Relaxed crystal structures

Mg2GeSiN4 (Pc), relaxed in HSE06:
{"group": "Pn", "cell": {"a": 5.074, "b": 5.38, "c": 6.52, "beta": 89.85}, "sites": [["Mg", "2a", 0, 0.831, 0.123], ["Mg", "2a", 0.499, 0.6612, 0.8768], ["Ge", "2a", 0.0086, 0.8223, 0.6265], ["Si", "2a", 0.5095, 0.6788, 0.3751], ["N", "2a", 0.3727, 0.8043, 0.5968], ["N", "2a", 0.8518, 0.6961, 0.395], ["N", "2a", 0.4136, 0.8444, 0.155], ["N", "2a", 0.9135, 0.6339, 0.8551]]}
